Relaxed structures from a DFT study of these cases:
- bis(tert-butylimido)bis(dimethylamido)molybdenum adsorbed on a full inhibitor layer of aniline (bound by aniline → C6H6N* + ½ H2; 4.5 per nm²) on bare TiN(100)
- the reaction Mo(NtBu)2(NMe2)2 → Mo(NtBu)2(NMe2)* + NMe2* (Mo(NtBu)2(NMe2)2 = bis(tert-butylimido)bis(dimethylamido)molybdenum) at a full inhibitor layer of aniline (bound by aniline → C6H6N* + ½ H2; 4.5 per nm²) on bare TiN(100)
- the reaction [C6H6N]* + Mo(NtBu)2(NMe2)2 → NMe2* + [C6H6N]Mo(NtBu)2(NMe2) (Mo(NtBu)2(NMe2)2 = bis(tert-butylimido)bis(dimethylamido)molybdenum) at a full inhibitor layer of aniline (bound by aniline → C6H6N* + ½ H2; 4.5 per nm²) on bare TiN(100)
- bis(tert-butylimido)bis(dimethylamido)molybdenum adsorbed on a full inhibitor layer of aniline (bound by aniline → C6H6N* + ½ H2; 4.5 per nm²), less one molecule per cell, on bare TiN(100)
- the reaction [C6H5N]H* + Mo(NtBu)2(NMe2)2 → [C6H5N]Mo(NtBu)2(NMe2)* + HNMe2 (Mo(NtBu)2(NMe2)2 = bis(tert-butylimido)bis(dimethylamido)molybdenum) at a full inhibitor layer of aniline (bound by aniline → C6H6N* + ½ H2; 4.5 per nm²), less one molecule per cell, on bare TiN(100)
- the reaction Mo(NtBu)2(NMe2)2 → Mo(NtBu)2(NMe2)* + NMe2* (Mo(NtBu)2(NMe2)2 = bis(tert-butylimido)bis(dimethylamido)molybdenum) at a full inhibitor layer of aniline (bound by aniline → C6H6N* + ½ H2; 4.5 per nm²), less one molecule per cell, on bare TiN(100)

They can include metastable forms and reference structures, such as a clean host or a free molecule. Learned potentials proposed many of the starting structures, and made any amorphous part.

A slab (C52H65MoN90Ti80), relaxed in r2SCAN+rVV10 with the first 80 atoms held:
288
Lattice="13.3585 0 0 0 13.3585 0 0 0 32.5" pbc="T T F"
N 0 0 6
N 6.679 0 6
Ti 4.676 0.668 6
Ti 11.355 0.668 6
N 2.672 1.336 6
N 9.351 1.336 6
Ti 0.668 2.004 6
Ti 7.347 2.004 6
N 5.343 2.672 6
N 12.023 2.672 6
Ti 3.34 3.34 6
Ti 10.019 3.34 6
N 1.336 4.008 6
N 8.015 4.008 6
Ti 6.011 4.676 6
Ti 12.691 4.676 6
N 4.008 5.343 6
N 10.687 5.343 6
Ti 2.004 6.011 6
Ti 8.683 6.011 6
N 0 6.679 6
N 6.679 6.679 6
Ti 4.676 7.347 6
Ti 11.355 7.347 6
N 2.672 8.015 6
N 9.351 8.015 6
Ti 0.668 8.683 6
Ti 7.347 8.683 6
N 5.343 9.351 6
N 12.023 9.351 6
Ti 3.34 10.019 6
Ti 10.019 10.019 6
N 1.336 10.687 6
N 8.015 10.687 6
Ti 6.011 11.355 6
Ti 12.691 11.355 6
N 4.008 12.023 6
N 10.687 12.023 6
Ti 2.004 12.691 6
Ti 8.683 12.691 6
Ti 0 0 8.112
Ti 6.679 0 8.112
N 4.676 0.668 8.112
N 11.355 0.668 8.112
Ti 2.672 1.336 8.112
Ti 9.351 1.336 8.112
N 0.668 2.004 8.112
N 7.347 2.004 8.112
Ti 5.343 2.672 8.112
Ti 12.023 2.672 8.112
N 3.34 3.34 8.112
N 10.019 3.34 8.112
Ti 1.336 4.008 8.112
Ti 8.015 4.008 8.112
N 6.011 4.676 8.112
N 12.691 4.676 8.112
Ti 4.008 5.343 8.112
Ti 10.687 5.343 8.112
N 2.004 6.011 8.112
N 8.683 6.011 8.112
Ti 0 6.679 8.112
Ti 6.679 6.679 8.112
N 4.676 7.347 8.112
N 11.355 7.347 8.112
Ti 2.672 8.015 8.112
Ti 9.351 8.015 8.112
N 0.668 8.683 8.112
N 7.347 8.683 8.112
Ti 5.343 9.351 8.112
Ti 12.023 9.351 8.112
N 3.34 10.019 8.112
N 10.019 10.019 8.112
Ti 1.336 10.687 8.112
Ti 8.015 10.687 8.112
N 6.011 11.355 8.112
N 12.691 11.355 8.112
Ti 4.008 12.023 8.112
Ti 10.687 12.023 8.112
N 2.004 12.691 8.112
N 8.683 12.691 8.112
N -0.001 0.005 10.236
Ti 4.691 0.663 10.229
Ti 11.372 0.666 10.234
N 2.674 1.335 10.247
N 9.356 1.334 10.237
Ti 0.679 2.045 10.225
Ti 7.348 2.002 10.232
N 12.017 2.677 10.245
Ti 3.296 3.356 10.244
Ti 10.003 3.363 10.247
N 1.339 4.011 10.236
Ti 6.049 4.682 10.239
Ti 12.735 4.663 10.243
N 10.691 5.34 10.249
Ti 1.958 5.985 10.232
Ti 8.646 5.998 10.223
Ti 4.696 7.329 10.216
Ti 11.389 7.315 10.217
N 2.678 7.998 10.241
N 9.36 8.006 10.24
Ti 0.677 8.673 10.211
Ti 7.346 8.684 10.22
N 12.017 9.346 10.231
N 5.337 9.358 10.24
Ti 3.31 10.029 10.227
Ti 9.985 10.035 10.216
N 1.339 10.68 10.25
Ti 12.731 11.344 10.225
Ti 6.056 11.367 10.235
N 4.009 12.023 10.244
N 10.689 12.023 10.24
Ti 1.977 12.688 10.234
Ti 8.646 12.682 10.216
N 6.674 0.007 10.261
N 5.331 2.681 10.253
N 8.018 4 10.263
N 4.005 5.341 10.254
N 0.001 6.675 10.255
N 6.678 6.683 10.258
N 8.016 10.684 10.253
Ti 9.35 1.342 12.221
Ti 5.355 2.66 12.239
Ti 4.003 5.337 12.246
Ti 2.674 8.024 12.225
Ti 9.36 8.018 12.22
Ti 5.347 9.346 12.219
Ti 12.037 9.346 12.212
Ti 3.982 12.034 12.234
Ti 10.686 12.021 12.228
N 4.632 0.672 12.322
N 11.339 0.653 12.324
Ti 2.633 1.386 12.266
N 0.672 2.008 12.265
N 7.345 2.004 12.316
Ti 12.07 2.658 12.271
Ti 10.676 5.357 12.258
N 8.699 6.017 12.322
N 4.651 7.35 12.321
N 11.344 7.354 12.306
N 0.676 8.669 12.27
N 7.359 8.693 12.281
N 10.032 10.005 12.33
N 2.008 12.68 12.317
N 8.704 12.695 12.325
Ti 13.356 13.322 12.276
N 10.034 3.333 12.372
N 3.329 3.354 12.4
N 6.001 4.688 12.368
N 12.705 4.666 12.359
N 2.004 5.999 12.422
N 3.352 10.006 12.366
N 12.677 11.34 12.355
N 6.014 11.353 12.359
Ti 8.032 3.997 12.529
Ti 6.662 6.69 12.47
Ti 13.332 6.671 12.506
Ti 1.348 10.64 12.484
Ti 8.057 10.679 12.53
Ti 6.655 13.35 12.508
Ti 1.365 4.103 12.893
N 6.692 7.115 14.434
H 10.813 10.782 14.447
N 6.54 0.306 14.465
H 9.359 1.71 14.529
N 7.951 3.985 14.521
H 10.955 5.359 14.452
N 13.185 6.876 14.471
N 1.229 10.532 14.467
N 8.105 10.639 14.516
H 5.07 11.417 14.509
H 7.288 7.92 14.615
H 2.636 8.227 14.618
H 7.063 1.131 14.746
H 5.035 5.032 14.726
H 7.4 4.787 14.814
H 0.591 11.259 14.753
C 13.288 0.086 14.878
H 11.323 0.936 14.91
C 12.379 1.152 14.88
C 12.833 2.453 14.874
C 0.872 2.724 14.913
N 1.316 4.046 14.886
H 0.639 7.312 14.904
H 7.15 10.659 14.873
C 1.306 0.334 14.98
C 1.776 1.636 14.989
H 12.145 3.292 14.95
H 12.868 12.455 14.97
H 2.83 1.854 15.14
C 10.918 6.25 15.089
H 2.003 12.866 15.067
C 12.098 6.997 15.292
C 10.359 11.01 15.407
C 9.037 2.047 15.513
C 5.254 11.869 15.48
C 8.314 3.251 15.617
C 5.256 5.574 15.642
C 6.109 6.697 15.594
C 2.507 8.768 15.555
C 1.779 9.971 15.583
C 8.961 10.9 15.558
C 5.988 13.069 15.561
H 8.902 5.876 15.672
C 9.786 6.464 15.864
C 12.107 7.895 16.378
H 12.252 11.241 16.379
H 9.843 0.32 16.49
H 4.376 10.234 16.517
C 11.177 11.257 16.503
C 9.338 1.271 16.621
H 3.602 7.299 16.649
H 13.017 8.452 16.58
C 4.875 11.185 16.623
C 3.065 8.234 16.706
C 6.381 7.363 16.809
H 6.986 8.264 16.779
C 1.619 10.592 16.844
C 6.186 0.25 16.851
H 6.688 1.204 16.94
C 7.965 3.661 16.927
H 10.794 3.966 16.908
H 4.143 4.222 16.863
C 4.778 5.1 16.854
C 9.81 7.38 16.906
C 8.452 11.055 16.867
H 1.062 11.522 16.9
H 7.385 10.96 17.022
Mo 1.089 4.182 17.072
H 7.423 4.59 17.057
H 3.238 0.613 17.244
C 10.988 8.073 17.168
H 11.665 1.652 17.318
H 8.937 7.524 17.528
N 12.713 3.446 17.569
H 11.731 5.304 17.59
C 11.511 4.244 17.69
H 13.356 1.466 17.8
C 10.653 11.452 17.774
C 8.975 1.69 17.896
C 12.467 2.073 17.933
N 2.085 2.988 17.875
C 2.948 8.9 17.92
C 9.273 11.338 17.941
C 5.174 11.679 17.887
H 1.64 0.348 17.963
C 8.295 2.897 18.033
N 0.946 5.645 18.046
C 5.124 5.723 18.049
C 5.915 6.869 18.012
H 11.024 8.781 17.986
C 2.205 10.074 17.981
C 5.813 12.912 17.984
H 4.747 2.456 18.127
C 2.666 0.655 18.171
H 11.306 11.645 18.617
H 11.017 4.052 18.652
H 9.21 1.076 18.757
C 2.708 2.056 18.792
H 0.823 8.199 18.848
H 3.428 8.509 18.806
H 4.896 11.119 18.772
H 6.165 7.386 18.933
H 2.09 10.599 18.923
H 8.827 11.468 18.921
H 3.107 13.292 18.86
H 12.125 2.013 18.978
C 4.163 2.459 19.046
H 8.004 3.25 19.017
H 4.773 5.337 18.993
H 6.035 13.338 18.957
H 12.599 7.483 19.16
C 0.877 6.105 19.431
H 4.209 3.449 19.496
H 2.964 6.681 19.455
C 0.279 7.511 19.487
H 4.616 1.746 19.738
H 12.285 5.288 19.944
H 0.909 1.795 19.995
C 2.278 6.075 20.04
C 1.963 2.037 20.133
H 2.655 5.051 20.05
H 0.256 4.14 20.156
C 13.322 5.183 20.256
H 0.308 7.883 20.515
H 2.038 3.001 20.635
H 2.409 1.279 20.781
H 2.254 6.45 21.066
H 0.03 5.47 21.309
